Relaxed structures from a DFT study of SiI4 adsorbed on Si-terminated Mo5Si3(110)

They can include metastable forms and reference structures, such as a clean host or a free molecule. Learned potentials proposed many of the starting structures, and made any amorphous part.

A slab (I4Mo30Si25), relaxed in rev-vdW-DF2 with the first 21 atoms held:
59
Lattice="10.0396 0 0 -0.743 10.012 0 0 0 25" pbc="T T F"
Si 9.141 0.834 6
Si 7.344 2.503 6
Si 5.547 4.172 6
Si 3.75 5.84 6
Si 1.953 7.509 6
Si 0.156 9.178 6
Mo 6.842 0.161 7.01
Mo 1.4 1.508 7.01
Mo 3.248 3.498 7.01
Mo 7.846 4.845 7.01
Mo -0.346 6.835 7.01
Mo 4.251 8.183 7.01
Si 4.121 0.834 7.129
Si 0.527 4.172 7.129
Si 6.973 7.509 7.129
Mo 8.93 2.409 8.058
Mo 5.758 2.597 8.058
Mo 5.335 5.746 8.058
Mo 2.164 5.935 8.058
Mo 1.741 9.083 8.058
Mo 8.61 9.272 8.058
Mo 5.009 0.01 9.392
Si 0.777 0.839 9.382
Si 7.474 0.841 9.383
Mo 3.233 1.659 9.429
Si 3.869 4.169 9.383
Si 7.225 4.174 9.382
Mo 7.861 6.684 9.429
Si 0.278 7.504 9.383
Si 3.62 7.502 9.383
Mo 6.085 8.333 9.392
Mo 1.416 3.346 9.461
Mo -0.361 4.996 9.461
Mo 5.748 2.601 10.726
Mo 5.346 5.741 10.726
Mo 1.737 9.093 10.726
Mo 8.615 9.261 10.726
Mo 8.96 2.441 10.765
Mo 2.134 5.902 10.765
Mo 6.837 0.154 11.722
Si 4.195 0.766 11.743
Si 6.9 7.576 11.743
Mo 4.258 8.188 11.722
Mo 1.422 1.494 11.823
Mo 3.263 3.478 11.823
Mo 7.831 4.864 11.823
Mo -0.366 6.848 11.823
Si 0.527 4.171 11.896
Si 9.124 0.806 12.764
Si 7.317 2.482 12.764
Si 5.547 4.171 12.781
Si 3.777 5.86 12.764
Si 1.971 7.537 12.764
Si 0.156 9.177 12.781
I 2.574 2.271 14.262
I 8.52 6.071 14.261
Si 0.527 4.171 14.492
I 9.129 2.623 15.965
I 1.96 5.715 15.973

A slab (I4Mo30Si25), relaxed in rev-vdW-DF2 with the first 21 atoms held:
59
Lattice="10.0396 0 0 -0.743 10.012 0 0 0 25" pbc="T T F"
Si 9.141 0.834 6
Si 7.344 2.503 6
Si 5.547 4.172 6
Si 3.75 5.84 6
Si 1.953 7.509 6
Si 0.156 9.178 6
Mo 6.842 0.161 7.01
Mo 1.4 1.508 7.01
Mo 3.248 3.498 7.01
Mo 7.846 4.845 7.01
Mo -0.346 6.835 7.01
Mo 4.251 8.183 7.01
Si 4.121 0.834 7.129
Si 0.527 4.172 7.129
Si 6.973 7.509 7.129
Mo 8.93 2.409 8.058
Mo 5.758 2.597 8.058
Mo 5.335 5.746 8.058
Mo 2.164 5.935 8.058
Mo 1.741 9.083 8.058
Mo 8.61 9.272 8.058
Mo 5.01 0.009 9.43
Si 0.768 0.828 9.383
Si 7.466 0.83 9.383
Mo 3.233 1.659 9.392
Mo 1.415 3.347 9.392
Si 3.88 4.179 9.383
Si 7.222 4.176 9.383
Mo -0.361 4.997 9.429
Si 0.275 7.507 9.383
Si 3.631 7.512 9.383
Mo 7.861 6.684 9.461
Mo 6.084 8.334 9.461
Mo 8.925 2.418 10.727
Mo 5.763 2.588 10.726
Mo 2.154 5.939 10.726
Mo 1.752 9.079 10.727
Mo 5.367 5.78 10.765
Mo 8.579 9.239 10.765
Si 4.048 0.903 11.743
Mo 1.406 1.514 11.722
Mo 3.242 3.492 11.722
Si 0.601 4.104 11.743
Mo 6.822 0.174 11.824
Mo 7.867 4.832 11.824
Mo -0.331 6.816 11.824
Mo 4.237 8.203 11.824
Si 6.973 7.509 11.897
Si 9.159 0.862 12.765
Si 7.345 2.503 12.781
Si 5.529 4.144 12.764
Si 3.724 5.821 12.764
Si 1.953 7.51 12.781
Si 0.182 9.198 12.764
I 9.02 5.609 14.262
I 4.925 9.411 14.262
Si 6.971 7.51 14.495
I 5.535 5.96 15.967
I 8.406 9.052 15.976
